Relaxed structures from a DFT study of an adlayer of CH3O on Ru/Si-terminated CsCl-type RuSi(110)

They can include metastable forms and reference structures, such as a clean host or a free molecule. Learned potentials proposed many of the starting structures, and made any amorphous part.

A slab (C10H30O10Ru32Si32), relaxed in rev-vdW-DF2 with the first 32 atoms held:
114
Lattice="10.1525 0 0 -3.3842 9.5719 0 0 0 25" pbc="T T F"
Ru 0.846 1.196 6
Si 3.384 1.196 6
Ru 5.922 1.196 6
Si 8.46 1.196 6
Si 0 3.59 6
Ru 2.538 3.59 6
Si 5.076 3.59 6
Ru 7.614 3.59 6
Ru -0.846 5.982 6
Si 1.692 5.982 6
Ru 4.23 5.982 6
Si 6.768 5.982 6
Si -1.692 8.375 6
Ru 0.846 8.375 6
Si 3.384 8.375 6
Ru 5.922 8.375 6
Si 0 0 8.072
Ru 2.538 0 8.072
Si 5.076 0 8.072
Ru 7.614 0 8.072
Ru -0.846 2.393 8.072
Si 1.692 2.393 8.072
Ru 4.23 2.393 8.072
Si 6.768 2.393 8.072
Si -1.692 4.786 8.072
Ru 0.846 4.786 8.072
Si 3.384 4.786 8.072
Ru 5.922 4.786 8.072
Ru -2.538 7.179 8.072
Si 0 7.179 8.072
Ru 2.538 7.179 8.072
Si 5.076 7.179 8.072
Ru 2.531 3.591 9.942
Ru 0.842 1.169 10.006
Ru 7.575 3.56 10.021
Ru 4.215 5.988 10.01
Ru 5.936 8.38 10.009
Si 8.483 1.185 10.129
Ru -0.855 5.956 10.079
Si 1.675 5.977 10.148
Si 6.743 6.011 10.109
Ru 0.877 8.427 10.067
Si 3.339 1.229 10.151
Ru 5.906 1.223 10.238
Si 0.024 3.554 10.173
Si 5.037 3.648 10.19
Si 3.471 8.313 10.246
Si -1.675 8.367 10.284
Ru 9.285 2.363 12.069
Ru 4.014 2.537 12.051
Ru 1.082 4.613 12.052
Ru 6.044 4.876 12.065
Ru 2.567 7.054 12.136
Ru 7.592 7.117 12.147
Si 1.787 9.411 12.139
Ru 4.33 9.566 12.132
Ru 2.452 0.147 12.162
Si 6.652 2.57 12.216
Si -1.396 4.843 12.451
Si 1.531 2.352 12.817
Si 3.589 4.851 12.804
Si 6.752 9.533 12.798
Si -0.777 7.648 13.527
Si 4.424 7.618 13.499
O 4.518 0.425 13.649
O 0.815 6.955 13.613
O 5.916 6.637 13.665
O 6.962 2.071 13.836
O -1.23 5.022 14.179
O 1.522 2.526 14.508
O 3.939 4.603 14.453
H 1.322 5.151 14.51
O 6.803 9.44 14.502
H 8.845 3.041 14.797
C 1.206 6.208 14.788
C 5.034 0.019 14.93
H 5.232 2.552 14.896
C 6.314 2.727 14.931
H 6.472 3.812 14.879
H 6.104 0.243 14.958
H 7.319 5.885 14.955
C 6.38 6.435 15.031
H 8.389 0.717 15.144
H 2.17 6.602 15.118
O 4.013 7.727 15.103
O -0.966 8.071 15.105
H 1.5 8.523 15.084
H 2.175 0.681 15.227
C -1.053 4.033 15.185
C 2.256 1.754 15.444
H 3.314 2.05 15.428
C 9.438 0.585 15.459
H -0.013 4.003 15.537
H 6.556 7.418 15.479
H -0.271 1.576 15.627
H 5.632 5.866 15.591
H 0.459 6.284 15.582
H 4.506 0.572 15.715
C 3.533 4.587 15.795
H 6.734 2.331 15.87
H 2.503 4.219 15.915
H 8.437 4.272 16.036
H 3.608 5.584 16.25
H 9.468 0.029 16.41
H 4.202 3.912 16.362
H 1.858 1.956 16.455
C -1.159 7.799 16.459
C 3.951 8.02 16.467
H -1.44 6.746 16.634
H 3.868 9.105 16.643
H 3.058 7.54 16.908
H -1.963 8.445 16.854
H 4.843 7.649 17.004
H -0.235 8.012 17.03

A slab (C10H30O10Ru32Si32), relaxed in rev-vdW-DF2 with the first 32 atoms held:
114
Lattice="10.1525 0 0 -3.3842 9.5719 0 0 0 25" pbc="T T F"
Ru 0.846 1.196 6
Si 3.384 1.196 6
Ru 5.922 1.196 6
Si 8.46 1.196 6
Si 0 3.59 6
Ru 2.538 3.59 6
Si 5.076 3.59 6
Ru 7.614 3.59 6
Ru -0.846 5.982 6
Si 1.692 5.982 6
Ru 4.23 5.982 6
Si 6.768 5.982 6
Si -1.692 8.375 6
Ru 0.846 8.375 6
Si 3.384 8.375 6
Ru 5.922 8.375 6
Si 0 0 8.072
Ru 2.538 0 8.072
Si 5.076 0 8.072
Ru 7.614 0 8.072
Ru -0.846 2.393 8.072
Si 1.692 2.393 8.072
Ru 4.23 2.393 8.072
Si 6.768 2.393 8.072
Si -1.692 4.786 8.072
Ru 0.846 4.786 8.072
Si 3.384 4.786 8.072
Ru 5.922 4.786 8.072
Ru -2.538 7.179 8.072
Si 0 7.179 8.072
Ru 2.538 7.179 8.072
Si 5.076 7.179 8.072
Ru 2.531 3.591 9.942
Ru 0.842 1.169 10.006
Ru 7.575 3.56 10.021
Ru 4.215 5.988 10.01
Ru 5.936 8.38 10.009
Si 8.482 1.185 10.13
Ru -0.855 5.956 10.079
Si 1.674 5.976 10.148
Si 6.743 6.01 10.109
Ru 0.876 8.427 10.067
Si 3.339 1.228 10.151
Ru 5.906 1.222 10.239
Si 0.024 3.553 10.172
Si 5.036 3.647 10.19
Si 3.47 8.313 10.247
Si -1.676 8.366 10.284
Ru 9.285 2.361 12.068
Ru 4.013 2.536 12.051
Ru 1.081 4.612 12.052
Ru 6.043 4.875 12.065
Ru 2.566 7.053 12.136
Ru 7.591 7.116 12.147
Si 1.785 9.41 12.141
Ru 4.329 9.565 12.133
Ru 2.451 0.146 12.162
Si 6.652 2.568 12.216
Si -1.397 4.84 12.449
Si 1.531 2.351 12.816
Si 3.588 4.85 12.804
Si 6.751 9.531 12.798
Si -0.777 7.646 13.525
Si 4.423 7.616 13.499
O 0.814 6.951 13.614
O 4.517 0.422 13.652
O 5.915 6.635 13.663
O 6.959 2.068 13.836
O -1.231 5.021 14.177
O 1.521 2.523 14.508
O 3.938 4.602 14.453
H 1.322 5.149 14.511
O 6.8 9.438 14.502
H 8.84 3.038 14.794
C 1.205 6.206 14.789
C 5.033 0.014 14.933
H 5.228 2.548 14.896
C 6.31 2.724 14.931
H 6.468 3.809 14.878
H 6.102 0.241 14.963
H 7.317 5.881 14.953
C 6.379 6.432 15.029
H 8.387 0.715 15.145
H 2.167 6.6 15.12
O 4.009 7.721 15.103
O -0.967 8.066 15.103
H 1.501 8.518 15.085
H 2.171 0.678 15.228
C -1.056 4.03 15.182
C 2.255 1.75 15.443
H 3.314 2.044 15.425
C 9.437 0.584 15.459
H -0.015 3.997 15.533
H 6.557 7.415 15.478
H -0.273 1.575 15.626
H 5.63 5.865 15.589
H 0.456 6.28 15.583
H 4.503 0.565 15.719
C 3.532 4.582 15.795
H 6.73 2.329 15.87
H 2.502 4.214 15.913
H 8.434 4.27 16.033
H 3.607 5.579 16.252
H 9.467 0.029 16.411
H 4.2 3.906 16.36
H 1.858 1.955 16.454
C -1.159 7.795 16.458
C 3.954 8.016 16.467
H -1.437 6.741 16.634
H 3.869 9.1 16.642
H 3.063 7.535 16.912
H -1.965 8.439 16.852
H 4.848 7.646 17
H -0.236 8.011 17.028

A slab (C10H30O10Ru32Si32), relaxed in rev-vdW-DF2 with the first 32 atoms held:
114
Lattice="10.1525 0 0 -3.3842 9.5719 0 0 0 25" pbc="T T F"
Ru 0.846 1.196 6
Si 3.384 1.196 6
Ru 5.922 1.196 6
Si 8.46 1.196 6
Si 0 3.59 6
Ru 2.538 3.59 6
Si 5.076 3.59 6
Ru 7.614 3.59 6
Ru -0.846 5.982 6
Si 1.692 5.982 6
Ru 4.23 5.982 6
Si 6.768 5.982 6
Si -1.692 8.375 6
Ru 0.846 8.375 6
Si 3.384 8.375 6
Ru 5.922 8.375 6
Si 0 0 8.072
Ru 2.538 0 8.072
Si 5.076 0 8.072
Ru 7.614 0 8.072
Ru -0.846 2.393 8.072
Si 1.692 2.393 8.072
Ru 4.23 2.393 8.072
Si 6.768 2.393 8.072
Si -1.692 4.786 8.072
Ru 0.846 4.786 8.072
Si 3.384 4.786 8.072
Ru 5.922 4.786 8.072
Ru -2.538 7.179 8.072
Si 0 7.179 8.072
Ru 2.538 7.179 8.072
Si 5.076 7.179 8.072
Ru 2.531 3.591 9.942
Ru 0.842 1.169 10.006
Ru 7.575 3.56 10.021
Ru 4.215 5.988 10.01
Ru 5.936 8.38 10.009
Si 8.483 1.185 10.13
Ru -0.855 5.956 10.079
Si 1.674 5.976 10.148
Si 6.743 6.011 10.109
Ru 0.877 8.427 10.067
Si 3.339 1.229 10.151
Ru 5.906 1.222 10.239
Si 0.024 3.554 10.172
Si 5.036 3.648 10.19
Si 3.471 8.313 10.246
Si -1.675 8.367 10.284
Ru 9.286 2.362 12.069
Ru 4.014 2.538 12.051
Ru 1.081 4.613 12.052
Ru 6.044 4.876 12.065
Ru 2.567 7.054 12.136
Ru 7.591 7.117 12.147
Si 1.787 9.411 12.14
Ru 4.33 9.566 12.132
Ru 2.452 0.147 12.162
Si 6.651 2.57 12.215
Si -1.396 4.842 12.45
Si 1.531 2.352 12.816
Si 3.589 4.851 12.804
Si 6.752 9.532 12.798
Si -0.776 7.647 13.527
Si 4.424 7.617 13.499
O 0.816 6.954 13.613
O 4.518 0.424 13.651
O 5.916 6.636 13.664
O 6.962 2.07 13.835
O -1.23 5.022 14.178
O 1.521 2.525 14.508
O 3.938 4.605 14.454
H 1.322 5.15 14.51
O 6.803 9.439 14.503
H 8.843 3.04 14.797
C 1.206 6.207 14.788
C 5.034 0.018 14.932
H 5.23 2.552 14.893
C 6.312 2.727 14.929
H 6.472 3.812 14.877
H 6.104 0.242 14.96
H 7.32 5.884 14.954
C 6.38 6.434 15.03
H 8.389 0.716 15.144
H 2.169 6.601 15.119
O 4.011 7.723 15.103
O -0.966 8.069 15.104
H 1.5 8.522 15.086
H 2.175 0.681 15.227
C -1.053 4.032 15.184
C 2.258 1.754 15.442
H 3.316 2.049 15.422
C 9.438 0.585 15.459
H -0.013 4.001 15.536
H 6.557 7.417 15.479
H -0.271 1.575 15.627
H 5.632 5.865 15.59
H 0.457 6.282 15.582
H 4.506 0.571 15.717
C 3.533 4.586 15.796
H 6.731 2.331 15.869
H 2.502 4.218 15.915
H 8.436 4.272 16.035
H 3.609 5.583 16.252
H 9.468 0.029 16.411
H 4.201 3.909 16.361
H 1.863 1.958 16.454
C -1.157 7.799 16.459
C 3.953 8.019 16.467
H -1.437 6.746 16.636
H 3.868 9.103 16.641
H 3.061 7.538 16.91
H -1.961 8.445 16.854
H 4.846 7.649 17.002
H -0.233 8.014 17.028

A slab (C11H33O11Ru32Si32), relaxed in rev-vdW-DF2 with the first 32 atoms held:
119
Lattice="10.1525 0 0 -3.3842 9.5719 0 0 0 25" pbc="T T F"
Ru 0.846 1.196 6
Si 3.384 1.196 6
Ru 5.922 1.196 6
Si 8.46 1.196 6
Si 0 3.59 6
Ru 2.538 3.59 6
Si 5.076 3.59 6
Ru 7.614 3.59 6
Ru -0.846 5.982 6
Si 1.692 5.982 6
Ru 4.23 5.982 6
Si 6.768 5.982 6
Si -1.692 8.375 6
Ru 0.846 8.375 6
Si 3.384 8.375 6
Ru 5.922 8.375 6
Si 0 0 8.072
Ru 2.538 0 8.072
Si 5.076 0 8.072
Ru 7.614 0 8.072
Ru -0.846 2.393 8.072
Si 1.692 2.393 8.072
Ru 4.23 2.393 8.072
Si 6.768 2.393 8.072
Si -1.692 4.786 8.072
Ru 0.846 4.786 8.072
Si 3.384 4.786 8.072
Ru 5.922 4.786 8.072
Ru -2.538 7.179 8.072
Si 0 7.179 8.072
Ru 2.538 7.179 8.072
Si 5.076 7.179 8.072
Ru 0.853 1.171 9.986
Ru 5.908 1.193 10.02
Ru 2.54 3.592 9.991
Ru 7.615 3.606 10.048
Ru 4.208 5.958 10.029
Ru 0.842 8.416 10.045
Ru 5.92 8.365 10.025
Si 3.322 1.227 10.149
Si 8.464 1.217 10.127
Ru -0.871 5.994 10.052
Si 1.654 5.982 10.132
Si 6.747 5.992 10.111
Si 0.04 3.542 10.214
Si 5.107 3.592 10.27
Si 3.449 8.302 10.257
Si -1.694 8.351 10.319
Si 5.11 0.059 12.015
Ru 7.683 0.04 12.082
Ru 2.439 0.16 12.142
Ru -0.77 2.239 12.071
Ru 4.166 2.433 12.137
Ru 0.954 4.776 12.053
Ru 2.469 7.088 12.104
Ru 5.996 4.858 12.154
Ru 7.57 7.098 12.203
Si -1.554 4.643 12.458
Si 1.637 2.464 12.747
Si 3.486 4.83 12.78
Si 6.783 9.436 12.78
Si 4.338 7.658 13.429
O 7.385 1.78 13.603
Si 6.026 2.921 13.552
O 5.789 6.611 13.584
O 0.537 6.597 13.666
Si -0.989 7.398 13.921
O -0.353 8.989 14.133
O -1.466 4.761 14.198
O 1.564 2.64 14.448
O 3.667 4.726 14.458
O 6.673 9.21 14.477
H 1.654 8.574 14.565
H 8.179 0.28 14.732
H -0.729 2.872 14.676
H 1.257 4.998 14.721
H 4.482 0.661 14.886
C 7.49 1.101 14.875
H 7.031 5.635 14.878
C 1.16 6.076 14.857
H 2.137 6.544 14.945
C 0.814 9.177 14.938
C 6.167 6.291 14.956
O 3.865 7.76 15.032
H 6.507 0.718 15.172
H 3.505 2.428 15.151
O 5.94 3.237 15.194
C -1.061 3.801 15.157
H 2.449 1.002 15.332
C 2.483 2.087 15.373
H 5.346 5.77 15.441
H 6.42 7.225 15.458
H 7.887 1.768 15.64
O -1.303 7.316 15.57
C 0.183 0.178 15.75
H 0.189 1.276 15.735
H 8.246 3.605 15.832
H -0.222 4.175 15.76
C 3.358 4.793 15.82
H 0.57 6.287 15.754
H 2.35 4.422 16.045
H 0.584 8.894 15.98
H -2.234 9.376 16.114
H 3.434 5.815 16.2
H 2.201 2.406 16.391
H 4.058 4.174 16.383
C 3.943 8.033 16.404
H 8.072 5.631 16.546
H 6.176 9.415 16.457
C 5.871 2.903 16.556
H 4.127 9.101 16.601
C -1.597 6.601 16.732
H 4.982 2.285 16.778
H 6.757 2.351 16.912
H 4.742 7.453 16.897
H 2.978 7.773 16.875
H 5.81 3.83 17.152
H -0.674 6.408 17.314
H -2.27 7.206 17.366

A slab (C11H33O11Ru32Si32), relaxed in rev-vdW-DF2 with the first 32 atoms held:
119
Lattice="10.1525 0 0 -3.3842 9.5719 0 0 0 25" pbc="T T F"
Ru 0.846 1.196 6
Si 3.384 1.196 6
Ru 5.922 1.196 6
Si 8.46 1.196 6
Si 0 3.59 6
Ru 2.538 3.59 6
Si 5.076 3.59 6
Ru 7.614 3.59 6
Ru -0.846 5.982 6
Si 1.692 5.982 6
Ru 4.23 5.982 6
Si 6.768 5.982 6
Si -1.692 8.375 6
Ru 0.846 8.375 6
Si 3.384 8.375 6
Ru 5.922 8.375 6
Si 0 0 8.072
Ru 2.538 0 8.072
Si 5.076 0 8.072
Ru 7.614 0 8.072
Ru -0.846 2.393 8.072
Si 1.692 2.393 8.072
Ru 4.23 2.393 8.072
Si 6.768 2.393 8.072
Si -1.692 4.786 8.072
Ru 0.846 4.786 8.072
Si 3.384 4.786 8.072
Ru 5.922 4.786 8.072
Ru -2.538 7.179 8.072
Si 0 7.179 8.072
Ru 2.538 7.179 8.072
Si 5.076 7.179 8.072
Ru 2.525 3.58 9.939
Ru 7.602 3.593 10.003
Ru 4.226 5.978 10.03
Ru 0.867 8.399 10.044
Ru 0.794 1.15 10.057
Ru 5.886 1.167 10.098
Si 3.351 1.252 10.118
Ru -0.823 5.943 10.078
Si 1.667 5.96 10.139
Si 6.737 5.975 10.097
Ru 5.878 8.431 10.11
Si 8.401 1.249 10.213
Si 0.011 3.559 10.204
Si -1.578 8.315 10.199
Si 5.117 3.605 10.266
Si 3.462 8.326 10.254
Si -3.17 9.446 12.021
Si 1.823 9.448 12.039
Ru 2.52 0.162 12.127
Ru 3.985 2.555 12.056
Ru 1.142 4.578 12.083
Ru 6.081 4.857 12.117
Ru -2.498 7.09 12.074
Ru 2.522 7.074 12.107
Ru 9.184 2.488 12.16
Ru 7.568 0.121 12.279
Si -1.284 4.916 12.521
Si 3.637 4.895 12.68
Si 1.614 2.35 12.889
O 9.423 0.504 13.373
O 4.31 0.628 13.372
Si 7.051 3.079 13.374
Si -0.775 7.636 13.541
Si 4.287 7.558 13.499
O 5.905 6.862 13.593
O 0.881 7.223 13.786
O 6.829 1.452 13.981
O -0.954 5.257 14.239
O 3.758 5.169 14.398
O 1.916 2.267 14.573
C 9.833 0.311 14.742
H -2.706 9.439 14.744
C 4.406 0.513 14.798
H 7.336 6.064 14.816
H -0.66 3.299 14.86
O 6.856 3.822 14.904
H 0.805 4.294 14.855
C 6.383 6.578 14.928
H 2.144 6.183 15.02
H 1.852 9.424 15.048
H 4.081 3.235 15.062
C -0.273 4.316 15.06
C 1.293 6.859 15.118
O 4.02 7.926 15.116
O -1.242 8.102 15.088
H 3.467 0.116 15.182
H -0.309 1.292 15.216
H 4.583 1.51 15.205
H 5.727 9.236 15.242
C 7.101 1.258 15.381
C 3.847 4.236 15.447
H 5.666 5.93 15.428
H 6.516 7.508 15.481
H 7.151 0.188 15.554
H 8.052 1.715 15.663
H 0.484 6.368 15.652
H 1.589 7.752 15.677
C 1.812 1.969 15.932
H 6.311 1.7 15.995
H 2.887 4.207 15.989
H 1.623 0.901 16.119
H -0.438 4.574 16.119
H 4.631 4.535 16.159
C 7.134 3.958 16.268
H 2.754 2.219 16.448
H 1.006 2.552 16.419
C -1.271 7.752 16.448
H 7.343 5.013 16.516
C 3.995 7.518 16.462
H 8.001 3.372 16.607
H 3.66 6.478 16.572
H -1.364 6.664 16.595
H 6.267 3.642 16.879
H 4.989 7.619 16.933
H -2.146 8.236 16.921
H -0.364 8.104 16.973
H 3.294 8.168 17.017

A slab (C11H33O11Ru32Si32), relaxed in rev-vdW-DF2 with the first 32 atoms held:
119
Lattice="10.1525 0 0 -3.3842 9.5719 0 0 0 25" pbc="T T F"
Ru 0.846 1.196 6
Si 3.384 1.196 6
Ru 5.922 1.196 6
Si 8.46 1.196 6
Si 0 3.59 6
Ru 2.538 3.59 6
Si 5.076 3.59 6
Ru 7.614 3.59 6
Ru -0.846 5.982 6
Si 1.692 5.982 6
Ru 4.23 5.982 6
Si 6.768 5.982 6
Si -1.692 8.375 6
Ru 0.846 8.375 6
Si 3.384 8.375 6
Ru 5.922 8.375 6
Si 0 0 8.072
Ru 2.538 0 8.072
Si 5.076 0 8.072
Ru 7.614 0 8.072
Ru -0.846 2.393 8.072
Si 1.692 2.393 8.072
Ru 4.23 2.393 8.072
Si 6.768 2.393 8.072
Si -1.692 4.786 8.072
Ru 0.846 4.786 8.072
Si 3.384 4.786 8.072
Ru 5.922 4.786 8.072
Ru -2.538 7.179 8.072
Si 0 7.179 8.072
Ru 2.538 7.179 8.072
Si 5.076 7.179 8.072
Ru 0.807 1.199 10.011
Ru 5.936 1.172 10.027
Ru 2.511 3.54 10.041
Ru 7.598 3.602 9.989
Ru -0.853 6.01 10.016
Ru 4.23 5.954 10.012
Ru 5.926 8.392 10.023
Si 3.411 1.237 10.13
Si 1.693 5.996 10.097
Si 6.757 6.015 10.144
Ru 0.877 8.413 10.086
Si 8.456 1.206 10.197
Si -0.026 3.588 10.172
Si -1.675 8.371 10.244
Si 5.12 3.604 10.254
Si 3.477 8.338 10.27
Ru 0.953 4.846 12.007
Ru 2.393 0.214 12.072
Ru 4.33 2.373 12.13
Ru 9.165 2.47 12.117
Ru 6.065 4.886 12.101
Ru 2.613 7.024 12.097
Ru -2.47 7.152 12.148
Ru 7.667 0.022 12.19
Si 1.688 9.492 12.178
Si 1.516 2.53 12.401
Si -1.456 4.892 12.615
Si 10.118 0.023 12.756
Si 3.679 4.831 12.798
Si 6.663 2.607 13.11
O 0.737 6.599 13.423
Si 4.433 7.602 13.49
Si -0.624 7.726 13.532
O 5.963 6.706 13.622
O 0.815 9.04 13.828
O 6.854 1.08 13.996
O 1.729 2.733 14.115
H 3.778 2.281 14.176
O -1.187 5 14.323
H 2.632 0.909 14.428
O 6.651 3.559 14.536
O 3.879 4.678 14.508
H 1.588 5.152 14.538
O 6.703 9.513 14.469
C 2.788 1.976 14.629
H -0.775 2.981 14.561
C 1.25 6.17 14.704
H 7.301 5.852 14.925
C 6.408 6.473 14.983
H 2.083 6.817 14.982
C -0.812 3.922 15.145
O 3.968 7.668 15.111
O -1.081 7.859 15.127
H 8.192 0.13 15.196
H 4.912 0.884 15.167
C 7.541 0.987 15.246
C 1.248 9.402 15.157
H 8.149 1.873 15.429
H 6.629 7.442 15.436
H 2.122 8.795 15.409
H 5.611 5.951 15.509
H 0.475 6.155 15.465
H 0.423 1.644 15.565
H 0.194 4.067 15.565
C 0.395 0.55 15.652
H 2.881 2.124 15.717
C 6.143 3.377 15.832
H 2.343 4.083 15.8
C 3.286 4.646 15.788
H 1.397 0.187 15.915
H 5.28 2.692 15.862
H 0.428 9.222 15.856
H 8.626 3.817 15.977
H 6.811 0.871 16.061
H 5.828 4.345 16.232
H 3.083 5.654 16.169
H -1.356 6.244 16.41
C -1.131 7.321 16.422
H 9.866 0.288 16.482
H 6.91 2.988 16.523
H 3.964 4.155 16.499
C 4.265 7.787 16.486
H 5.106 8.467 16.68
H 4.514 6.814 16.935
H -0.18 7.478 16.966
H -1.929 7.833 16.988
H 3.377 8.186 17.008

A slab (C11H33O11Ru32Si32), relaxed in rev-vdW-DF2 with the first 32 atoms held:
119
Lattice="10.1525 0 0 -3.3842 9.5719 0 0 0 25" pbc="T T F"
Ru 0.846 1.196 6
Si 3.384 1.196 6
Ru 5.922 1.196 6
Si 8.46 1.196 6
Si 0 3.59 6
Ru 2.538 3.59 6
Si 5.076 3.59 6
Ru 7.614 3.59 6
Ru -0.846 5.982 6
Si 1.692 5.982 6
Ru 4.23 5.982 6
Si 6.768 5.982 6
Si -1.692 8.375 6
Ru 0.846 8.375 6
Si 3.384 8.375 6
Ru 5.922 8.375 6
Si 0 0 8.072
Ru 2.538 0 8.072
Si 5.076 0 8.072
Ru 7.614 0 8.072
Ru -0.846 2.393 8.072
Si 1.692 2.393 8.072
Ru 4.23 2.393 8.072
Si 6.768 2.393 8.072
Si -1.692 4.786 8.072
Ru 0.846 4.786 8.072
Si 3.384 4.786 8.072
Ru 5.922 4.786 8.072
Ru -2.538 7.179 8.072
Si 0 7.179 8.072
Ru 2.538 7.179 8.072
Si 5.076 7.179 8.072
Ru 0.832 1.191 9.988
Ru 2.569 3.593 10.004
Ru 7.584 3.615 10.031
Ru 4.223 5.961 10.026
Ru 5.932 8.371 10.02
Si 3.345 1.24 10.146
Ru 5.878 1.189 10.078
Si 8.454 1.213 10.099
Ru -0.868 5.979 10.063
Si 6.744 6.028 10.088
Ru 0.852 8.405 10.063
Si 0.044 3.528 10.175
Si 1.666 5.965 10.164
Si 3.484 8.274 10.235
Si 5.093 3.586 10.318
Si -1.667 8.389 10.322
Ru 9.25 2.278 12.05
Si 1.9 9.409 12.034
Ru 7.74 0.02 12.086
Ru 2.432 0.245 12.112
Si -1.606 4.68 12.111
Ru 0.936 4.694 12.054
Ru 6.031 4.905 12.143
Ru 2.524 7.047 12.138
Ru 4.089 2.483 12.219
Ru 7.626 7.127 12.174
Si 1.442 2.422 12.704
Si -3.272 9.487 12.812
Si 3.403 4.764 12.852
O 4.45 0.487 13.436
Si 4.42 7.653 13.441
Si 6.087 3.08 13.536
O 5.867 6.618 13.603
O 7.353 1.869 13.653
Si -0.871 7.02 13.831
O 0.845 7.241 13.831
O -0.786 5.262 14.077
O 1.399 2.499 14.431
O 3.562 4.998 14.54
O 6.732 9.288 14.498
C 4.813 0.21 14.809
H 8.296 0.498 14.829
H 2.438 0.754 14.806
H 3.416 2.249 14.786
H 2.343 9.184 14.82
H -0.379 3.453 14.927
H 7.096 5.633 14.903
C 7.759 1.426 14.971
C 6.245 6.311 14.966
H 2.466 6.803 14.985
C 2.447 1.819 15.085
C 1.391 6.81 15.092
O 4.141 8.002 15.052
O 5.767 3.295 15.164
C -0.878 4.389 15.201
H 4.969 1.162 15.326
H 1.06 5.797 15.32
H 0.609 9.241 15.289
H 8.413 2.169 15.431
H 8.219 4.214 15.444
O -1.199 7.607 15.381
H 5.406 5.808 15.454
H 6.53 7.241 15.46
H 6.894 1.252 15.613
C 0.199 0.178 15.8
H 2.088 4.197 15.773
C 3.125 4.558 15.799
H 0.108 1.271 15.872
H 1.092 7.487 15.901
H -0.376 4.804 16.086
H -2.185 9.462 16.139
H 2.332 1.908 16.179
H 3.756 3.746 16.175
C 4.09 7.985 16.448
C 6.072 3.354 16.532
H 3.19 5.396 16.516
H 6.233 9.293 16.483
C -1.314 7.131 16.701
H 7.14 3.196 16.75
H -2.093 6.355 16.802
H 3.143 7.54 16.799
H 4.132 9.019 16.835
H 5.783 4.338 16.939
H 4.922 7.415 16.894
H 5.499 2.583 17.081
H -0.367 6.714 17.086
H -1.598 7.973 17.356

A slab (C12H36O12Ru32Si32), relaxed in rev-vdW-DF2 with the first 32 atoms held:
124
Lattice="10.1525 0 0 -3.3842 9.5719 0 0 0 25" pbc="T T F"
Ru 0.846 1.196 6
Si 3.384 1.196 6
Ru 5.922 1.196 6
Si 8.46 1.196 6
Si 0 3.59 6
Ru 2.538 3.59 6
Si 5.076 3.59 6
Ru 7.614 3.59 6
Ru -0.846 5.982 6
Si 1.692 5.982 6
Ru 4.23 5.982 6
Si 6.768 5.982 6
Si -1.692 8.375 6
Ru 0.846 8.375 6
Si 3.384 8.375 6
Ru 5.922 8.375 6
Si 0 0 8.072
Ru 2.538 0 8.072
Si 5.076 0 8.072
Ru 7.614 0 8.072
Ru -0.846 2.393 8.072
Si 1.692 2.393 8.072
Ru 4.23 2.393 8.072
Si 6.768 2.393 8.072
Si -1.692 4.786 8.072
Ru 0.846 4.786 8.072
Si 3.384 4.786 8.072
Ru 5.922 4.786 8.072
Ru -2.538 7.179 8.072
Si 0 7.179 8.072
Ru 2.538 7.179 8.072
Si 5.076 7.179 8.072
Ru 0.815 1.223 9.999
Ru 2.53 3.575 10.005
Ru -0.835 5.95 10.012
Ru 4.223 6.031 10.019
Ru 0.861 8.366 10.023
Si 3.402 1.169 10.122
Ru 5.966 1.19 10.066
Ru 7.603 3.532 10.107
Si 1.711 5.974 10.076
Si 6.84 5.977 10.136
Ru 5.948 8.397 10.053
Si 8.475 1.182 10.157
Si 4.996 3.632 10.205
Si -1.679 8.354 10.161
Si -0.017 3.61 10.255
Si 3.352 8.386 10.277
Ru 2.484 0.084 12.018
Ru 5.814 4.916 12.038
Ru 4.119 2.389 12.078
Ru 0.908 4.879 12.11
Ru -2.486 7.096 12.072
Ru 2.394 7.167 12.148
Ru -0.703 2.241 12.203
Ru 4.387 9.557 12.216
Si 6.645 2.481 12.29
Si -3.253 9.345 12.276
Si 4.821 7.073 12.719
Si -0.054 7.294 12.685
Si 1.747 2.548 12.762
O 7.839 5.307 13.427
Si 4.038 4.332 13.475
Si -0.853 4.377 13.457
Si 2.416 9.025 13.55
O 4.731 0.787 13.61
O 2.539 5.312 13.557
H 8.659 2.322 13.851
O 6.879 8.474 13.852
O 6.71 2.908 13.968
O 8.124 0.339 14.243
H 2.794 0.566 14.249
H -0.107 1.144 14.3
C 8.982 1.364 14.445
O 4.652 6.78 14.417
O -0.39 7.54 14.373
O 1.596 2.615 14.465
H 6.436 6.219 14.559
C 3.773 0.854 14.664
C 7.306 5.606 14.734
H 1.029 5.95 14.737
C 2.025 5.566 14.885
H 3.722 1.89 14.993
H -1.839 9.39 15.043
O 4.15 3.966 15.098
O -0.655 4.187 15.095
C -2.742 8.786 15.122
C 6.463 2.352 15.241
H 7.008 4.679 15.221
O 2.516 8.649 15.176
H 6.839 1.335 15.287
H -2.097 6.135 15.318
H 1.97 4.636 15.444
H 2.661 6.308 15.369
H 4.021 0.177 15.477
H 8.883 1.801 15.457
H 5.403 2.364 15.48
H 4.94 8.436 15.611
C 4.873 7.352 15.686
H -2.495 7.867 15.654
H 6.668 9.323 15.729
C 1.576 2.298 15.82
C -0.1 7.48 15.752
H 6.983 2.959 16.005
H 0.971 7.475 15.956
H 2.151 1.393 16.076
H 5.799 6.956 16.138
H 0.552 2.122 16.171
H -0.545 6.585 16.209
H -0.538 8.353 16.266
H 2.004 3.119 16.422
C 4.412 4.333 16.425
H 4.051 7.074 16.36
C -0.818 4.211 16.482
H 5.372 4.858 16.528
C 2.659 9.146 16.489
H 5.351 0.4 16.72
H 3.683 9.501 16.678
H -1.638 4.874 16.805
H 3.618 4.977 16.837
H -1.044 3.202 16.869
H 4.459 3.417 17.042
H 0.115 4.555 16.964
H 2.45 8.323 17.196
